Relaxed surfaces of TiNb3C4 (R-3m)

Miller indices refer to the conventional cell with roughly a = 3.1 Å, c = 30.8 Å. A slab's termination, or an adsorbate's site, needn't be the most stable one. Unless it was free, the lattice is the bulk crystal's, which may come from another functional.

A (01-18) slab (20 C, 15 Nb and 5 Ti atoms), relaxed in r2SCAN:
40
Lattice="3.1455 0 0 0 12.5691 0 0 0 23.7244" pbc="T T F"
C 0 12.539 7.321
C 0 3.16 7.375
C 0 9.357 7.4
Nb 1.573 1.56 7.512
C 0 6.29 7.453
Nb 1.573 10.946 7.512
Nb 1.573 4.743 7.57
Ti 1.573 7.817 7.571
C 1.573 1.567 9.592
C 1.573 4.732 9.636
C 1.573 7.796 9.642
Nb 0 9.376 9.643
C 1.573 10.967 9.612
Nb 0 12.555 9.615
Nb 0 3.13 9.686
Ti 0 6.287 9.713
Nb 1.573 1.566 11.836
C 0 6.226 11.846
C 0 3.169 11.878
Ti 1.573 4.698 11.862
Nb 1.573 7.829 11.889
C 0 9.409 11.871
Nb 1.573 10.982 11.862
C 0 12.555 11.853
Ti 0 3.108 14.012
Nb 0 6.266 14.038
Nb 0 0.019 14.081
C 1.573 1.599 14.082
C 1.573 4.663 14.088
C 1.573 7.828 14.132
Nb 0 9.41 14.11
C 1.573 10.997 14.112
Ti 1.573 1.578 16.153
Nb 1.573 4.652 16.154
Nb 1.573 7.835 16.212
Nb 1.573 11.019 16.212
C 0 0.038 16.324
C 0 3.105 16.271
C 0 6.235 16.349
C 0 9.425 16.403
